Relaxed structures: P21/m Ta2Se3(10-1) on P63mc GaN(10-10)

3 cells of Ta2Se3(10-1) on 6 of GaN(10-10), with [101] along [1-210]; the film is strained by +1.2% and −3.7% in the plane and +1.4% along its normal. The learned potential PET-MAD placed the film on the substrate, for up to three pairs of terminations. DFT then relaxed up to 6 Å on each side of the interface, with the rest of the substrate held and the rest of the film rigid, and the same atoms of each slab alone.

The interface (84 Ga, 84 N, 36 Se and 24 Ta atoms), relaxed in r2SCAN+rVV10:
228
Lattice="9.5471 0 0 0 10.3655 0 0 0 43.2" pbc="T T F"
N 0.001 3.224 7
N 3.183 3.224 7
N 6.365 3.224 7
N 0.001 8.407 7
N 3.183 8.407 7
N 6.365 8.407 7
Ga 3.181 5.015 7.264
Ga 6.364 5.015 7.264
Ga 9.546 5.015 7.264
Ga 3.181 10.198 7.264
Ga 6.364 10.198 7.264
Ga 9.546 10.198 7.264
Ga 1.593 2.605 7.805
Ga 4.775 2.605 7.805
Ga 7.957 2.605 7.805
Ga 1.593 7.788 7.805
Ga 4.775 7.788 7.805
Ga 7.957 7.788 7.805
N 1.591 0.658 7.879
N 4.773 0.658 7.879
N 7.955 0.658 7.879
N 1.591 5.841 7.879
N 4.773 5.841 7.879
N 7.955 5.841 7.879
N 1.592 3.223 9.725
N 4.774 3.223 9.725
N 7.957 3.223 9.725
N 1.592 8.406 9.725
N 4.774 8.406 9.725
N 7.957 8.406 9.725
Ga 1.59 5.163 9.779
Ga 4.773 5.163 9.779
Ga 7.955 5.163 9.779
Ga 1.59 10.346 9.779
Ga 4.773 10.346 9.779
Ga 7.955 10.346 9.779
N 3.18 0.646 10.643
N 6.363 0.646 10.643
N 9.545 0.646 10.643
Ga 0.001 2.606 10.633
Ga 3.184 2.606 10.633
Ga 6.366 2.606 10.633
N 3.18 5.829 10.643
N 6.363 5.829 10.643
N 9.545 5.829 10.643
Ga 0.001 7.788 10.633
Ga 3.184 7.788 10.633
Ga 6.366 7.788 10.633
Ga 0 0 12.481
Ga 3.182 0 12.481
Ga 6.365 0 12.481
N 0 3.23 12.481
N 3.182 3.23 12.481
N 6.365 3.23 12.481
Ga 0 5.183 12.481
Ga 3.182 5.183 12.481
Ga 6.365 5.183 12.481
N 0 8.413 12.481
N 3.182 8.413 12.481
N 6.365 8.413 12.481
N 1.591 0.639 13.4
N 4.774 0.639 13.4
N 7.956 0.639 13.4
Ga 1.591 2.591 13.4
Ga 4.774 2.591 13.4
Ga 7.956 2.591 13.4
N 1.591 5.822 13.4
N 4.774 5.822 13.4
N 7.956 5.822 13.4
Ga 1.591 7.774 13.4
Ga 4.774 7.774 13.4
Ga 7.956 7.774 13.4
Ga 1.591 0 15.237
Ga 4.774 0 15.237
Ga 7.956 0 15.237
N 1.591 3.23 15.237
N 4.774 3.23 15.237
N 7.956 3.23 15.237
Ga 1.591 5.183 15.237
Ga 4.774 5.183 15.237
Ga 7.956 5.183 15.237
N 1.591 8.413 15.237
N 4.774 8.413 15.237
N 7.956 8.413 15.237
N 0 0.639 16.156
N 3.182 0.639 16.156
N 6.365 0.639 16.156
Ga 0 2.591 16.156
Ga 3.182 2.591 16.156
Ga 6.365 2.591 16.156
N 0 5.822 16.156
N 3.182 5.822 16.156
N 6.365 5.822 16.156
Ga 0 7.774 16.156
Ga 3.182 7.774 16.156
Ga 6.365 7.774 16.156
Ga 0 0 17.993
Ga 3.182 0 17.993
Ga 6.365 0 17.993
N 0 3.23 17.993
N 3.182 3.23 17.993
N 6.365 3.23 17.993
Ga 0 5.183 17.993
Ga 3.182 5.183 17.993
Ga 6.365 5.183 17.993
N 0 8.413 17.993
N 3.182 8.413 17.993
N 6.365 8.413 17.993
N 1.591 0.639 18.912
N 4.774 0.639 18.912
N 7.956 0.639 18.912
Ga 1.591 2.591 18.912
Ga 4.774 2.591 18.912
Ga 7.956 2.591 18.912
N 1.591 5.822 18.912
N 4.774 5.822 18.912
N 7.956 5.822 18.912
Ga 1.591 7.774 18.912
Ga 4.774 7.774 18.912
Ga 7.956 7.774 18.912
N 1.591 3.238 20.747
N 4.769 3.236 20.732
N 7.952 3.241 20.744
Ga 4.771 5.191 20.749
N 4.767 8.42 20.747
N 7.934 8.416 20.75
Ga 1.612 0.007 20.766
Ga 4.772 0.001 20.752
Ga 7.941 0.007 20.764
Ga 1.617 5.198 20.759
Ga 7.937 5.2 20.761
N 1.619 8.417 20.755
N 0.005 0.648 21.619
Ga 3.183 2.573 21.61
Ga 6.36 2.572 21.608
Ga 9.539 2.583 21.63
N 0.007 5.822 21.607
Ga 0.005 7.764 21.589
N 3.213 0.629 21.703
N 6.336 0.629 21.687
N 3.215 5.826 21.691
N 6.332 5.83 21.676
Ga 3.211 7.771 21.688
Ga 6.332 7.773 21.665
N 6.348 3.267 23.433
N 9.544 8.462 23.432
Ga 0 0.037 23.506
N 3.172 3.268 23.455
N 9.541 3.259 23.517
Ga 0.021 5.205 23.49
N 6.305 8.422 23.544
Ga 3.227 0.01 23.626
Ga 6.341 0.017 23.601
Ga 3.211 5.215 23.593
Ga 6.337 5.207 23.566
N 3.239 8.42 23.579
Ga 7.955 7.672 24.104
Ga 1.599 2.477 24.18
Ga 4.765 2.549 24.166
Ga 7.92 2.519 24.25
N 7.974 5.854 24.231
Ga 1.575 7.696 24.18
N 1.599 0.651 24.308
N 7.961 0.68 24.272
N 1.595 5.871 24.282
N 4.787 0.741 24.607
Ga 4.785 7.675 24.602
N 4.779 5.665 24.656
Se 6.773 3.078 26.613
Se 0.106 4.841 26.647
Se 3 3.111 26.677
Se 0.194 8.217 26.711
Se 6.707 9.91 26.716
Se 0.153 1.38 26.825
Se 6.701 6.618 26.759
Se 2.92 6.557 27.02
Se 2.895 9.977 26.978
Ta 4.807 1.262 27.122
Ta 4.807 4.916 27.096
Ta 4.768 8.305 27.444
Ta 7.773 1.267 28.38
Ta 7.845 4.896 28.378
Ta 7.841 8.264 28.399
Ta 0.779 3.267 28.518
Ta 0.72 9.94 28.512
Ta 0.741 6.429 28.551
Ta 3.71 3.084 29.191
Ta 3.742 6.567 29.465
Ta 3.713 9.944 29.45
Se 5.489 1.362 29.678
Se 5.521 4.784 29.663
Se 5.558 8.257 29.913
Se 8.383 3.07 30.105
Se 1.913 1.375 30.219
Se 8.371 6.542 30.218
Se 8.367 9.982 30.199
Se 1.944 4.797 30.303
Se 1.876 8.259 30.348
Se 3.925 3.078 32.633
Se 3.925 6.533 32.633
Se 3.925 9.988 32.633
Se 6.906 1.35 32.766
Se 6.906 4.805 32.766
Se 6.906 8.26 32.766
Se 0.145 3.077 32.953
Se 0.145 6.532 32.953
Se 0.145 9.987 32.953
Ta 2.015 1.347 33.316
Ta 2.015 4.803 33.316
Ta 2.015 8.258 33.316
Ta 5.029 1.349 34.459
Ta 7.438 3.077 34.548
Ta 5.029 4.804 34.459
Ta 7.438 6.532 34.548
Ta 5.029 8.259 34.459
Ta 7.438 9.987 34.548
Ta 0.943 3.083 35.334
Ta 0.943 6.538 35.334
Ta 0.943 9.993 35.334
Se 2.728 1.353 35.888
Se 2.728 4.809 35.888
Se 2.728 8.264 35.888
Se 8.704 1.351 36.196
Se 8.704 4.806 36.196
Se 8.704 8.262 36.196
Se 5.588 3.08 36.285
Se 5.588 6.536 36.285
Se 5.588 9.991 36.285

The strained slab of P21/m Ta2Se3(10-1) alone (36 Se and 24 Ta atoms), relaxed in r2SCAN+rVV10:
60
Lattice="9.5471 0 0 0 10.3655 0 0 0 23.04" pbc="T T F"
Se 0.168 1.339 6.656
Se 6.626 3.067 6.679
Se 0.168 4.795 6.656
Se 6.626 6.522 6.679
Se 0.168 8.25 6.656
Se 6.626 9.977 6.679
Se 3.038 3.067 7.04
Se 3.038 6.522 7.04
Se 3.038 9.977 7.04
Ta 4.835 1.339 7.583
Ta 4.835 4.795 7.583
Ta 4.835 8.25 7.583
Ta 7.844 1.339 8.368
Ta 7.844 4.794 8.368
Ta 7.844 8.25 8.368
Ta 0.74 3.067 8.496
Ta 0.74 6.522 8.496
Ta 0.74 9.977 8.496
Ta 3.78 3.067 9.58
Ta 3.78 6.523 9.58
Ta 3.78 9.978 9.58
Se 5.609 1.34 10.001
Se 5.609 4.795 10.001
Se 5.609 8.25 10.001
Se 8.393 3.067 10.163
Se 8.393 6.522 10.163
Se 8.393 9.977 10.163
Se 1.877 1.34 10.303
Se 1.877 4.795 10.303
Se 1.877 8.25 10.303
Se 3.903 3.07 12.678
Se 3.903 6.525 12.678
Se 3.903 9.98 12.678
Se 6.884 1.342 12.812
Se 6.884 4.797 12.812
Se 6.884 8.252 12.812
Se 0.123 3.068 12.998
Se 0.123 6.523 12.998
Se 0.123 9.979 12.998
Ta 1.993 1.339 13.362
Ta 1.993 4.794 13.362
Ta 1.993 8.249 13.362
Ta 5.008 1.341 14.504
Ta 5.008 4.796 14.504
Ta 5.008 8.251 14.504
Ta 7.416 3.069 14.594
Ta 7.416 6.524 14.594
Ta 7.416 9.979 14.594
Ta 0.921 3.075 15.38
Ta 0.921 6.53 15.38
Ta 0.921 9.985 15.38
Se 2.706 1.345 15.934
Se 2.706 4.8 15.934
Se 2.706 8.255 15.934
Se 8.682 1.343 16.242
Se 8.682 4.798 16.242
Se 8.682 8.253 16.242
Se 5.566 3.072 16.331
Se 5.566 6.527 16.331
Se 5.566 9.982 16.331
